Relaxed structures from a DFT study of Ag on Ga's site in GaAlAs2 (P-4m2)

They can include metastable forms and reference structures, such as a clean host or a free molecule. Learned potentials proposed many of the starting structures, and made any amorphous part.

A periodic cell (AgAl12As24Ga11, charge -2), relaxed in r2SCAN:
48
Lattice="-4.0142 -8.0284 -5.6691 4.0142 -8.0284 5.6691 -8.0284 4.0142 5.6691" pbc="T T T"
Al -2.034 -10.08 -2.829
Al -5.982 -5.983 -2.842
Al -2.032 -5.97 -2.824
As -1.999 -8.022 -1.461
As -1.993 -12.079 -1.418
As -6.019 -8.023 -1.445
As -5.998 -3.991 -1.405
As -1.972 -3.984 -1.403
Ga -8.02 -8.029 -0.003
Ga -3.999 -8.019 -0.034
Ga -0.019 -8.032 -0.009
Ga -8.031 -3.994 -0.036
Ga -3.986 -3.99 -0.002
Ga -0.018 -12.075 0.051
Ga 0.008 -3.982 0.054
As -4.005 -10.022 1.381
As -0.013 -10.034 1.392
As -8.039 -6.011 1.415
As -4.019 -6.018 1.411
As -0.018 -6.03 1.393
As -8.038 -2.005 1.432
As -4.003 -1.988 1.423
As 0.016 -14.002 1.478
As 0.006 -2.058 1.483
Al -5.989 -10.062 2.828
Al -2.009 -10.032 2.822
Al 1.97 -10.014 2.832
Al 1.966 -6.066 2.836
Al -6.034 -6.03 2.83
Al -2.011 -6.035 2.831
Al -6.016 -1.991 2.829
Al -1.975 -2.037 2.836
As -5.942 -12.04 4.182
As -6.051 -8.037 4.24
As -2.051 -8.037 4.246
As 1.958 -8.045 4.188
As -6.027 -4.013 4.239
As -6.021 0.01 4.249
As -2.033 -4.037 4.259
Ga 0.016 -8.032 5.602
Ga -4.05 -8.03 5.671
Ga -4.026 -4.026 5.694
Ga 0.005 -4.037 5.659
As 0.025 -6.051 7.07
As -4.021 -6.033 7.109
As -4.02 -2.007 7.104
Al -1.965 -5.996 8.499
Ag -3.998 -4.015 11.316

A periodic cell (AgAl12As24Ga11), relaxed in r2SCAN:
48
Lattice="-4.0142 -8.0284 -5.6691 4.0142 -8.0284 5.6691 -8.0284 4.0142 5.6691" pbc="T T T"
Ag -4.014 -8.027 -5.657
Al -6.056 -6.016 -2.816
As -2.012 -12.091 -1.436
As -6.038 -8.026 -1.406
As -1.995 -8.024 -1.424
As -5.995 -3.99 -1.417
As -1.994 -3.969 -1.42
Ga -4.008 -8.019 -0.022
Ga -8.023 -4.008 -0.045
Ga -3.997 -3.994 -0.004
As -0.002 -10.062 1.393
As -4.007 -10.034 1.377
As -8.027 -6.009 1.413
As -4.023 -6.016 1.403
As -0.017 -5.999 1.385
As -8.022 -2.006 1.417
As -4.014 -1.986 1.413
As -0.004 -14.011 1.548
As 0.011 -2.036 1.55
Al -5.993 -10.076 2.803
Al -2.013 -10.044 2.8
Al 1.976 -6.061 2.798
Al -6.028 -6.028 2.821
Al -2.018 -6.022 2.807
Al -6.017 -1.993 2.823
Al -10 -6.037 2.861
Al -10.002 -1.989 2.855
Al -2.03 -2.007 2.857
As -5.967 -12.043 4.217
As -6.027 -8.054 4.224
As -2.044 -8.035 4.217
As 1.954 -8.034 4.21
As -6.016 -4.015 4.231
As -2.022 -4.039 4.246
As -6.009 0.023 4.239
Ga -8.032 -8.098 5.633
Ga -0.013 -8.038 5.592
Ga -8.021 -4.014 5.641
Ga -0.001 -4.031 5.648
Ga -8.013 0.071 5.649
Ga -4.03 -8.038 5.651
Ga -4.018 -4.023 5.669
Ga -4.022 -0.005 5.688
As -4.01 -6.034 7.084
As 0.004 -6.047 7.057
As -4.017 -2.024 7.096
Al -6.029 -5.997 8.468
Al -1.978 -5.992 8.476

A periodic cell (AgAl12As24Ga11, atomic moments summing to 1.2 μB), relaxed in r2SCAN:
48
Lattice="-4.0142 -8.0284 -5.6691 4.0142 -8.0284 5.6691 -8.0284 4.0142 5.6691" pbc="T T T"
Al -6.027 -6.025 -2.845
As -2.018 -12.06 -1.418
As -6.021 -8.031 -1.429
As -2.003 -8.026 -1.431
As -5.977 -4.012 -1.435
As -1.992 -3.995 -1.424
Ga -0.013 -12.038 -0.012
Ga -8.022 -8.034 0.004
Ga -4.008 -8.025 -0.013
Ga -7.98 -4.018 -0.009
Ga -3.99 -4.007 -0.002
As -4.017 -10.035 1.407
As -0.007 -10.028 1.418
As -8.015 -6.025 1.419
As -4.016 -6.021 1.41
As -0.01 -6.025 1.414
As -8.015 -2.008 1.417
As -4.013 -1.996 1.405
As 0.017 -13.973 1.476
As 0.019 -2.097 1.472
Al -6.014 -10.045 2.84
Al -2.016 -10.035 2.826
Al 1.994 -10.018 2.835
Al -10.018 -6.031 2.841
Al -6.016 -6.02 2.832
Al -2.018 -6.018 2.826
Al 1.985 -6.034 2.832
Al -10.012 -1.993 2.84
Al -6.01 -2.007 2.825
Al -2.01 -2.01 2.826
As -5.914 -12.046 4.233
As -6.037 -8.028 4.242
As -2.067 -8.026 4.233
As 1.916 -8.024 4.225
As -6.018 -4.012 4.241
As -2.022 -4.019 4.245
As -6.006 -0.004 4.239
Ga -0.048 -8.034 5.622
Ga -8.014 -0.008 5.647
Ga -4.044 -8.026 5.673
Ga -8.026 -4.012 5.651
Ga -4.021 -4.014 5.681
Ga -0.014 -4.017 5.664
As -4.019 -6.02 7.101
As -0.005 -6.029 7.073
As -4.018 -2.013 7.104
Al -1.998 -6.016 8.504
Ag -4.017 -4.02 11.319

A periodic cell (AgAl12As24Ga11, charge +2), relaxed in r2SCAN:
48
Lattice="-4.0142 -8.0284 -5.6691 4.0142 -8.0284 5.6691 -8.0284 4.0142 5.6691" pbc="T T T"
Al -6.05 -6.05 -2.871
As -5.936 -4.021 -1.459
As -1.987 -4.026 -1.451
As -2.048 -12.03 -1.406
As -6.012 -8.046 -1.439
As -2.017 -8.039 -1.439
Ga -7.995 -8.051 0.016
Ga -4.013 -8.027 -0.018
Ga -7.9 -4.034 -0.009
Ga -3.967 -4.029 -0.026
As -0.011 -13.958 1.414
As -4.033 -10.029 1.432
As -7.989 -6.036 1.418
As -4.009 -6.024 1.402
As 0 -6.046 1.434
As 0.007 -2.129 1.409
As -7.995 -2.012 1.414
As -4.024 -2.014 1.384
As -0.012 -9.996 1.457
Al -2.033 -10.024 2.834
Al -10.015 -6.016 2.789
Al -5.996 -6.017 2.829
Al -2.022 -6.011 2.816
Al 1.999 -6.009 2.849
Al -10.014 -2.036 2.783
Al -5.998 -2.027 2.82
Al -2.023 -2.005 2.788
Al -6.023 -10.027 2.878
Al 2.006 -10.016 2.856
As -2.094 -8.01 4.248
As -6.012 -4.018 4.249
As -2.023 -4.011 4.237
As -5.972 -0.03 4.248
As -5.876 -12.042 4.311
As -6.029 -8.006 4.273
As 1.877 -8.005 4.32
Ga -8.053 -7.96 5.624
Ga -8.026 -4.016 5.622
Ga -7.998 -0.064 5.592
Ga -4.052 -8.009 5.702
Ga -0.121 -8.027 5.654
Ga -4.017 -4 5.677
Ga -0.042 -3.994 5.671
As -4.019 -5.992 7.127
As -0.043 -6.005 7.096
As -4.009 -2.026 7.134
Al -2.026 -6.024 8.542
Ag -4.001 -4.024 11.289

A periodic cell (AgAl12As24Ga11, charge +2, atomic moments summing to 1.1 μB), relaxed in r2SCAN:
48
Lattice="-4.0142 -8.0284 -5.6691 4.0142 -8.0284 5.6691 -8.0284 4.0142 5.6691" pbc="T T T"
Ag -4.004 -8.025 -5.626
Al -6.053 -6.021 -2.818
As -2.016 -12.055 -1.399
As -6.021 -8.034 -1.417
As -2.007 -8.031 -1.416
As -6.02 -3.997 -1.411
As -2.015 -4.001 -1.414
Ga -4.012 -8.024 -0.012
Ga -8.018 -4.024 0.021
Ga -4.013 -4.018 0.001
As -4.018 -10.034 1.415
As -0.003 -10.021 1.438
As -8.022 -6.033 1.427
As -4.013 -6.025 1.413
As 0.001 -6.028 1.422
As -8.024 -2 1.422
As -4.016 -2.006 1.417
As -0.011 -13.951 1.498
As 0.001 -2.107 1.49
Al -6.03 -10.012 2.81
Al -2.019 -10.037 2.824
Al -10.012 -6.028 2.842
Al -6.011 -6.019 2.822
Al -2.011 -6.015 2.815
Al -10.011 -2.012 2.837
Al -6.017 -2.02 2.818
Al -2.031 -2.014 2.84
As -5.961 -12.045 4.205
As -6.013 -8.024 4.243
As -2.013 -8.024 4.232
As 1.947 -8.022 4.206
As -6.018 -4.018 4.24
As -6.01 -0.01 4.236
As -2.011 -4.03 4.252
Ga -8.019 -8.009 5.629
Ga -8.017 -4.015 5.634
Ga -8.016 -0.014 5.616
Ga -4.009 -8.035 5.654
Ga -0.016 -8.033 5.672
Ga -4.017 -4.011 5.658
Ga -0.015 -4.008 5.665
Ga -4.012 0 5.66
As -4.013 -6.024 7.07
As -0.004 -6.014 7.088
As -4.013 -2.01 7.078
Al -6.002 -6.044 8.472
Al -2.021 -6.047 8.476
Al -6.009 -1.975 8.471

A periodic cell (AgAl12As24Ga11, charge -1, atomic moments summing to 0.6 μB), relaxed in r2SCAN:
48
Lattice="-4.0142 -8.0284 -5.6691 4.0142 -8.0284 5.6691 -8.0284 4.0142 5.6691" pbc="T T T"
Al -1.996 -10.06 -2.814
Al -6.026 -6.005 -2.82
As -2.01 -12.084 -1.432
As -6.031 -8.025 -1.417
As -1.995 -8.024 -1.435
As -5.991 -3.993 -1.412
As -1.987 -3.976 -1.415
Ga -0.016 -12.102 -0.005
Ga -8.03 -8.031 0.015
Ga -4.003 -8.018 -0.022
Ga -8.021 -4.001 -0.039
Ga -3.991 -3.994 0.003
As -0.008 -10.058 1.39
As -4.004 -10.027 1.381
As -8.03 -6.008 1.415
As -4.021 -6.017 1.412
As -0.018 -6.007 1.39
As -8.025 -2.005 1.422
As -4.011 -1.987 1.419
As 0.009 -14.01 1.524
As 0.004 -2.044 1.529
Al -5.988 -10.068 2.817
Al -2.009 -10.038 2.815
Al 1.983 -10.011 2.815
Al 1.972 -6.063 2.817
Al -6.031 -6.027 2.831
Al -2.015 -6.027 2.824
Al -6.017 -1.992 2.83
Al -10.017 -1.978 2.856
Al -2.013 -2.02 2.858
As -5.949 -12.038 4.201
As -6.038 -8.046 4.232
As -2.048 -8.035 4.232
As 1.949 -8.038 4.197
As -6.021 -4.012 4.238
As -6.014 0.019 4.243
As -2.027 -4.037 4.257
Ga -0.002 -8.035 5.601
Ga -4.04 -8.031 5.663
Ga -8.031 -4.016 5.657
Ga -4.023 -4.024 5.685
Ga 0.001 -4.032 5.659
Ga -8.018 0.058 5.677
As -4.014 -6.032 7.099
As 0.014 -6.049 7.065
As -4.016 -2.016 7.102
Al -1.971 -5.991 8.491
Ag -4.008 -4.017 11.33

A periodic cell (AgAl12As24Ga11, charge +1, atomic moments summing to 0.6 μB), relaxed in r2SCAN:
48
Lattice="-4.0142 -8.0284 -5.6691 4.0142 -8.0284 5.6691 -8.0284 4.0142 5.6691" pbc="T T T"
Ag -4.023 -8.025 -5.653
Al -1.983 -10.046 -2.801
Al -6.051 -6.015 -2.814
As -2.01 -12.081 -1.424
As -6.037 -8.028 -1.416
As -2 -8.022 -1.416
As -6.046 -3.991 -1.414
As -2.019 -3.974 -1.409
Ga -4.016 -8.014 -0.023
Ga -8.08 -4.014 -0.011
Ga -4.03 -4.003 0
As -0.008 -10.061 1.393
As -4.013 -10.037 1.377
As -8.044 -6.021 1.414
As -4.027 -6.019 1.408
As -0.018 -6.008 1.395
As -8.039 -1.999 1.41
As -4.016 -1.991 1.411
As 0.004 -13.993 1.541
As 0.006 -2.057 1.538
Al -6.023 -10.03 2.766
Al -2.018 -10.047 2.797
Al -6.034 -6.021 2.812
Al -2.018 -6.017 2.808
Al -6.028 -2.001 2.808
Al -10.007 -1.987 2.864
Al -2.034 -2.015 2.856
As -6.002 -12.046 4.147
As 1.98 -8.032 4.136
As -6.024 -8.045 4.215
As -2.003 -8.038 4.21
As -6.024 -4.013 4.223
As -2.018 -4.039 4.249
As -6.031 0.01 4.228
Ga -8.024 -8.088 5.625
Ga -4.009 -8.047 5.623
Ga 0.033 -8.038 5.616
Ga -8.019 -4.015 5.636
Ga -4.027 -4.021 5.65
Ga -0.005 -4.03 5.648
Ga -8.028 0.052 5.638
Ga -4.03 0.007 5.656
As -4.019 -6.043 7.048
As 0.011 -6.037 7.064
As -4.026 -2.011 7.058
Al -6.021 -6.041 8.439
Al -2.008 -6.04 8.438
Al -6.032 -1.996 8.441

A periodic cell (AgAl12As24Ga11, charge +1, atomic moments summing to 1.7 μB), relaxed in r2SCAN:
48
Lattice="-4.0142 -8.0284 -5.6691 4.0142 -8.0284 5.6691 -8.0284 4.0142 5.6691" pbc="T T T"
Ag -4.003 -8.026 -5.641
Al -6.04 -6.016 -2.83
As -2.015 -12.048 -1.413
As -6.017 -8.032 -1.436
As -2.007 -8.03 -1.433
As -6.02 -4.001 -1.422
As -2.008 -4.008 -1.417
Ga -4.011 -8.022 -0.017
Ga -8.018 -4.02 0.019
Ga -4.012 -4.016 -0.002
As -4.014 -10.032 1.404
As -0.002 -10.02 1.426
As -8.023 -6.035 1.414
As -4.013 -6.023 1.407
As -0.001 -6.041 1.42
As -8.024 -2.002 1.416
As -4.016 -2.009 1.413
As -0.003 -13.942 1.472
As -0.001 -2.117 1.469
Al -6.025 -10.01 2.81
Al -2.015 -10.035 2.823
Al -10.02 -6.028 2.832
Al -6.014 -6.018 2.82
Al -2.012 -6.019 2.821
Al -10.019 -2.004 2.833
Al -6.017 -2.018 2.821
Al -2.023 -2.019 2.835
As -5.949 -12.042 4.183
As -6.019 -8.02 4.235
As -2.018 -8.028 4.228
As 1.939 -8.028 4.192
As -6.019 -4.018 4.234
As -2.015 -4.028 4.245
As -6.017 -0.013 4.231
Ga -8.026 -7.999 5.64
Ga -8.021 -4.017 5.64
Ga -8.017 -0.033 5.641
Ga -4.015 -8.034 5.656
Ga -0.018 -8.033 5.676
Ga -4.019 -4.014 5.663
Ga -0.013 -4.011 5.662
Ga -4.011 -0.003 5.651
As -4.015 -6.025 7.069
As -0.003 -6.015 7.081
As -4.013 -2.006 7.074
Al -6.008 -6.047 8.479
Al -2.019 -6.048 8.481
Al -6.011 -1.98 8.479

A periodic cell (AgAl24As48Ga23, atomic moments summing to 1.2 μB), relaxed in r2SCAN:
96
Lattice="8.0284 0 -11.3381 4.0142 12.0426 -5.6691 8.0284 4.0142 11.3381" pbc="T T T"
As 10.046 8.029 -12.78
As 14.04 12.039 -12.782
As 10.043 12.053 -12.787
Ga 12.044 8.029 -11.352
Ga 8.039 12.041 -11.354
Ga 12.038 12.038 -11.355
As 7.974 2.094 -9.911
As 12.041 6.024 -9.924
As 8.031 6.068 -9.924
As 8.059 10.04 -9.944
As 12.056 10.036 -9.927
As 16.066 14.053 -9.919
Al 9.996 2.001 -8.54
Al 6.026 6.016 -8.508
Al 10.034 6.021 -8.513
Al 6.061 10.013 -8.528
Al 10.049 10.034 -8.516
Al 14.06 10.031 -8.51
Al 14.053 14.044 -8.51
As 5.998 4.024 -7.07
As 10.034 4.01 -7.099
As 6.029 8.016 -7.095
As 10.033 8.031 -7.098
As 14.051 8.027 -7.091
As 6.111 11.985 -7.14
As 10.07 12.04 -7.098
As 14.064 12.038 -7.092
Ga 8.023 4.011 -5.684
Ga 12.044 4.014 -5.676
Ga 4.032 7.982 -5.664
Ga 8.029 8.027 -5.677
Ga 12.038 8.039 -5.684
Ga 8.06 12.031 -5.68
Ga 12.062 12.048 -5.67
Ga 16.07 12.041 -5.673
As 8.032 2.007 -4.259
As 8.027 6.02 -4.253
As 12.03 6.034 -4.262
As 12.052 10.042 -4.252
As 16.063 14.053 -4.254
As 4.01 1.99 -4.246
As 4.008 5.987 -4.231
As 4.051 9.936 -4.243
As 8.045 10.031 -4.249
As 16.059 10.039 -4.246
As 12.041 14.054 -4.243
Al 18.085 14.06 -2.867
Al 1.998 1.986 -2.815
Al 6.025 2.003 -2.843
Al 2.004 6.007 -2.829
Al 6.022 6.009 -2.837
Al 10.031 6.022 -2.839
Al 14.039 6.045 -2.839
Al 6.036 10.011 -2.84
Al 10.047 10.032 -2.839
Al 14.05 10.044 -2.837
Al 10.025 14.044 -2.842
Al 14.055 14.052 -2.843
As 13.958 4.039 -1.46
As 1.986 4.001 -1.407
As 6.013 4.005 -1.419
As 10.011 4.014 -1.427
As 6.038 8.01 -1.411
As 10.039 8.029 -1.421
As 14.045 8.049 -1.42
As 10.039 12.04 -1.421
As 14.051 12.052 -1.422
Ag 0.015 0.007 -0.003
Ga 4 4.009 -0.005
Ga 8.014 4.014 0.001
Ga 12.014 4.03 0.009
Ga 8.039 8.022 0.006
Ga 12.04 8.031 0
Ga 16.035 8.069 0.017
Ga 8.021 12.044 -0.019
Ga 12.045 12.044 0.003
Ga 16.065 12.067 -0.019
As 4 2.002 1.413
As 8.024 6.019 1.428
As 12.029 6.037 1.432
As 8.037 10.044 1.415
As 12.045 10.039 1.426
As 12.06 14.054 1.426
Al 6.016 6.019 2.834
Al 10.029 6.019 2.839
Al 14.043 6.056 2.833
Al 10.037 10.036 2.836
Al 10.055 14.046 2.845
As 6.026 4.01 4.246
As 10.04 4.012 4.248
As 10.03 8.027 4.252
As 10.054 12.036 4.259
Ga 8.034 4.014 5.671
Ga 8.026 8.025 5.674
Ga 12.026 8.021 5.682
As 8.027 6.019 7.098

A periodic cell (AgAl24As48Ga23, charge -2), relaxed in r2SCAN:
96
Lattice="8.0284 0 -11.3381 4.0142 12.0426 -5.6691 8.0284 4.0142 11.3381" pbc="T T T"
Al 10.075 10.004 -14.184
As 10.045 12.041 -12.787
As 14.038 12.037 -12.791
As 10.028 8.014 -12.748
Ga 12.041 12.043 -11.357
Ga 8.026 4.006 -11.274
Ga 8.039 8.029 -11.331
Ga 12.048 8.019 -11.345
Ga 8.059 12.045 -11.343
As 8.028 2.06 -9.872
As 8.021 6.05 -9.906
As 12.038 6.017 -9.906
As 8.041 10.032 -9.94
As 12.052 10.033 -9.924
As 16.049 14.028 -9.937
Al 6.06 2.038 -8.51
Al 10 2.037 -8.512
Al 6.027 6.046 -8.483
Al 10.026 6.03 -8.494
Al 14.056 10.038 -8.504
Al 6.056 10.077 -8.495
Al 10.039 10.055 -8.518
As 6.012 4.035 -7.081
As 10.059 4.028 -7.073
As 14.052 8.03 -7.087
As 6.006 8.054 -7.082
As 10.027 8.053 -7.101
As 6.084 12.043 -7.128
As 10.081 12.048 -7.083
As 14.08 12.051 -7.092
Ga 4.026 4.016 -5.663
Ga 8.031 4.027 -5.678
Ga 8.014 8.045 -5.671
Ga 12.028 8.042 -5.681
Ga 8.028 12.047 -5.719
Ga 12.076 12.045 -5.668
Ga 16.087 12.049 -5.661
Ga 12.044 4.031 -5.64
Ga 4.015 8.036 -5.615
As 4.023 2.015 -4.267
As 8.029 2.011 -4.259
As 4.006 5.995 -4.238
As 8.015 6.032 -4.244
As 12.039 6.057 -4.249
As 4.016 9.976 -4.208
As 8.021 10.05 -4.25
As 12.047 10.038 -4.239
As 16.06 10.032 -4.238
As 12.047 14.05 -4.239
As 16.069 14.061 -4.249
Al 2.039 1.97 -2.822
Al 6.023 2.001 -2.844
Al 10.035 2.016 -2.845
Al 2.012 6.003 -2.814
Al 6.009 6.016 -2.824
Al 10.027 6.021 -2.838
Al 14.027 5.995 -2.816
Al 5.987 10.003 -2.848
Al 10.024 10.035 -2.839
Al 14.053 10.025 -2.817
Al 14.067 14.05 -2.835
As 13.984 4.014 -1.467
As 1.985 3.996 -1.411
As 6.001 4.003 -1.417
As 9.998 4.016 -1.419
As 6.049 8.017 -1.4
As 10.041 8.026 -1.416
As 14.065 8.021 -1.408
As 10.034 12.045 -1.423
As 14.049 12.044 -1.415
Ga 3.989 4.002 0.005
Ga 8.005 4.01 -0.001
Ga 12.047 4.015 -0.048
Ga 8.041 8.012 0.022
Ga 12.058 8.021 0.008
Ga 8.002 12.037 -0.027
Ga 12.041 12.056 0.015
As 4.005 1.996 1.424
As 8.04 6.008 1.444
As 12.058 6.009 1.421
As 8.035 10.037 1.423
As 12.049 10.038 1.43
As 12.046 14.055 1.445
Al 6.01 2.012 2.832
Al 6.02 6.017 2.843
Al 10.06 6.017 2.84
Al 10.04 10.048 2.846
Al 10.008 14.082 2.842
As 10.055 12.054 4.249
As 6.023 4.015 4.262
As 10.048 4.013 4.257
As 10.037 8.03 4.251
Ga 8.039 4.013 5.685
Ga 8.034 8.014 5.687
As 8.031 6.014 7.114
Ag 8.026 4.013 11.331

A periodic cell (AgAl24As48Ga23, charge -1, atomic moments summing to 0.6 μB), relaxed in r2SCAN:
96
Lattice="8.0284 0 -11.3381 4.0142 12.0426 -5.6691 8.0284 4.0142 11.3381" pbc="T T T"
Al 10.059 10.038 -14.186
As 10.042 8.021 -12.768
As 10.037 12.044 -12.766
As 14.046 12.041 -12.771
Ga 8.04 8.019 -11.354
Ga 8.021 3.991 -11.31
Ga 12.047 8.028 -11.343
Ga 8.039 12.041 -11.339
Ga 12.041 12.045 -11.346
As 8.024 6.027 -9.918
As 12.04 6.019 -9.918
As 8.045 10.019 -9.947
As 12.055 10.037 -9.922
As 16.052 14.041 -9.935
As 8.001 2.061 -9.835
Al 6.016 2.036 -8.482
Al 10.016 2.022 -8.507
Al 6.022 6.035 -8.499
Al 10.031 6.028 -8.507
Al 6.051 10.046 -8.525
Al 14.06 10.044 -8.503
Al 10.04 10.054 -8.52
As 6.01 4.04 -7.073
As 10.041 4.026 -7.086
As 6.023 8.042 -7.097
As 10.025 8.05 -7.112
As 14.051 8.033 -7.095
As 6.087 12.002 -7.126
As 10.076 12.046 -7.084
As 14.08 12.054 -7.092
Ga 4.011 4.024 -5.661
Ga 8.028 4.023 -5.67
Ga 12.038 4.029 -5.658
Ga 8.025 8.04 -5.674
Ga 12.028 8.046 -5.693
Ga 4.029 8.051 -5.652
Ga 8.037 12.032 -5.701
Ga 12.076 12.047 -5.669
Ga 16.087 12.053 -5.664
As 4.011 2.013 -4.256
As 8.026 2.01 -4.251
As 12.021 6.056 -4.269
As 16.071 14.07 -4.259
As 4.012 6.023 -4.242
As 8.017 6.032 -4.248
As 4.06 9.986 -4.182
As 8.045 10.04 -4.245
As 12.053 10.038 -4.248
As 16.06 10.036 -4.246
As 12.05 14.055 -4.249
Al 2.008 1.966 -2.824
Al 6.016 2.002 -2.839
Al 10.037 2.018 -2.842
Al 2.008 6.008 -2.829
Al 6.017 6.021 -2.826
Al 10.025 6.026 -2.84
Al 14.013 6.013 -2.848
Al 6.043 10.012 -2.818
Al 10.045 10.033 -2.835
Al 14.055 10.031 -2.827
Al 14.066 14.058 -2.842
As 13.992 4.041 -1.479
As 1.992 3.992 -1.423
As 5.998 4.006 -1.422
As 10 4.022 -1.424
As 6.048 8.015 -1.395
As 10.042 8.028 -1.417
As 14.055 8.022 -1.42
As 10.037 12.047 -1.43
As 14.052 12.048 -1.428
Ga 12.045 4.024 -0.052
Ga 3.992 4 0.003
Ga 8.005 4.019 -0.006
Ag 16.052 4.029 0
Ga 8.047 8.021 0.023
Ga 12.052 8.025 0.004
Ga 8.019 12.044 -0.017
Ga 12.043 12.053 -0.001
As 4.009 1.99 1.418
As 8.037 6.014 1.438
As 12.048 6.014 1.415
As 8.039 10.043 1.425
As 12.045 10.041 1.42
As 12.045 14.052 1.426
Al 6.017 2.014 2.827
Al 6.019 6.021 2.836
Al 10.053 6.022 2.837
Al 10.044 10.052 2.845
Al 10.02 14.091 2.833
As 10.034 8.034 4.249
As 10.057 12.066 4.246
As 6.02 4.017 4.253
As 10.044 4.018 4.25
Ga 8.033 4.015 5.674
Ga 8.029 8.021 5.676
As 8.022 6.017 7.1

A periodic cell (AgAl12As24Ga11, charge +2, net moment 2 μB), relaxed in HSE06:
48
Lattice="-4.0142 -8.0284 -5.6691 4.0142 -8.0284 5.6691 -8.0284 4.0142 5.6691" pbc="T T T"
Ag -4.003 -8.026 -5.627
Al -6.06 -6.023 -2.818
As -2.024 -12.051 -1.405
As -6.017 -8.032 -1.418
As -2.01 -8.032 -1.414
As -6.019 -3.999 -1.412
As -2.02 -4.002 -1.419
Ga -4.014 -8.019 -0.005
Ga -8.014 -4.021 0.028
Ga -4.014 -4.021 0.004
As -4.019 -10.032 1.417
As -0.001 -10.026 1.434
As -8.02 -6.034 1.424
As -4.013 -6.022 1.418
As 0.001 -6.026 1.435
As -8.019 -1.994 1.419
As -4.02 -2.01 1.418
As -0.007 -13.942 1.508
As -0.003 -2.121 1.497
Al -6.033 -10.006 2.808
Al -2.019 -10.04 2.823
Al -10.006 -6.02 2.84
Al -6.012 -6.019 2.823
Al -2.015 -6.016 2.824
Al -10 -2.015 2.839
Al -6.018 -2.018 2.822
Al -2.04 -2.009 2.844
As -5.946 -12.043 4.197
As -6.009 -8.024 4.24
As -2.011 -8.031 4.231
As 1.933 -8.026 4.201
As -6.017 -4.018 4.235
As -2.011 -4.027 4.249
As -6.006 -0.011 4.238
Ga -8.02 -8.013 5.614
Ga -8.014 -4.009 5.632
Ga -8.018 -0.018 5.606
Ga -4.007 -8.032 5.653
Ga -0.026 -8.034 5.682
Ga -4.019 -4.013 5.653
Ga -0.018 -4.004 5.668
Ga -4.008 -0.001 5.662
As -4.009 -6.024 7.069
As -0.01 -6.011 7.088
As -4.01 -2.014 7.074
Al -2.026 -6.052 8.478
Al -5.996 -6.05 8.467
Al -5.999 -1.97 8.473

A periodic cell (AgAl12As24Ga11, charge +1, net moment 3 μB), relaxed in HSE06:
48
Lattice="-4.0142 -8.0284 -5.6691 4.0142 -8.0284 5.6691 -8.0284 4.0142 5.6691" pbc="T T T"
Ag -4.004 -8.028 -5.642
Al -6.045 -6.021 -2.828
As -2.016 -12.049 -1.415
As -6.016 -8.032 -1.435
As -2.006 -8.031 -1.432
As -6.02 -4.005 -1.425
As -2.013 -4.007 -1.425
Ga -4.01 -8.02 -0.014
Ga -8.013 -4.016 0.027
Ga -4.013 -4.019 -0.001
As -4.014 -10.029 1.405
As -0.003 -10.021 1.422
As -8.022 -6.033 1.416
As -4.01 -6.023 1.411
As 0.001 -6.034 1.425
As -8.024 -1.997 1.416
As -4.019 -2.013 1.413
As -0.001 -13.936 1.481
As -0.002 -2.13 1.475
Al -6.028 -10.006 2.807
Al -2.016 -10.038 2.824
Al -10.016 -6.025 2.835
Al -6.012 -6.019 2.821
Al -2.012 -6.018 2.827
Al -10.012 -2.008 2.836
Al -6.019 -2.016 2.823
Al -2.03 -2.014 2.838
As -5.934 -12.041 4.176
As -6.016 -8.022 4.232
As -2.016 -8.032 4.227
As 1.925 -8.03 4.185
As -6.021 -4.018 4.228
As -2.018 -4.023 4.243
As -6.012 -0.013 4.232
Ga -8.024 -8.001 5.632
Ga -8.019 -4.011 5.642
Ga -8.021 -0.033 5.626
Ga -4.014 -8.031 5.656
Ga -0.026 -8.034 5.684
Ga -4.024 -4.019 5.659
Ga -0.016 -4.006 5.663
Ga -4.008 -0.001 5.656
As -4.013 -6.027 7.072
As -0.004 -6.012 7.08
As -4.012 -2.011 7.068
Al -6.007 -6.05 8.474
Al -2.02 -6.051 8.482
Al -6.004 -1.977 8.479

A periodic cell (AgAl12As24Ga11, net moment 2 μB), relaxed in HSE06:
48
Lattice="-4.0142 -8.0284 -5.6691 4.0142 -8.0284 5.6691 -8.0284 4.0142 5.6691" pbc="T T T"
Al -6.035 -6.029 -2.848
As -2.027 -12.064 -1.424
As -6.018 -8.03 -1.431
As -2.003 -8.025 -1.432
As -5.977 -4.014 -1.44
As -1.987 -3.993 -1.429
Ga -0.02 -12.044 -0.024
Ga -8.017 -8.04 0.01
Ga -4.009 -8.022 -0.011
Ga -7.973 -4.015 -0.004
Ga -3.986 -4.012 -0.008
As -4.019 -10.029 1.412
As -0.009 -10.037 1.411
As -8.011 -6.024 1.417
As -4.015 -6.017 1.411
As -0.012 -6.015 1.406
As -8.012 -2.005 1.42
As -4.014 -2.004 1.402
As 0.021 -13.973 1.482
As 0.026 -2.093 1.482
Al -6.018 -10.043 2.846
Al -2.015 -10.033 2.827
Al 1.988 -10.014 2.834
Al -10.007 -6.03 2.845
Al -6.014 -6.024 2.834
Al -2.017 -6.021 2.827
Al 1.981 -6.04 2.829
Al -10.006 -1.995 2.842
Al -6.007 -2.009 2.827
Al -2.015 -2.006 2.826
As -5.909 -12.046 4.239
As -6.035 -8.029 4.246
As -2.065 -8.027 4.239
As 1.912 -8.024 4.22
As -6.021 -4.015 4.239
As -2.022 -4.018 4.241
As -5.999 -0.006 4.24
Ga -0.046 -8.037 5.625
Ga -8.011 0.003 5.64
Ga -4.043 -8.021 5.679
Ga -8.028 -4.013 5.655
Ga -4.022 -4.016 5.679
Ga -0.017 -4.011 5.669
As -4.022 -6.016 7.107
As -0.013 -6.03 7.071
As -4.019 -2.019 7.107
Al -2.003 -6.017 8.51
Ag -4.026 -4.018 11.306
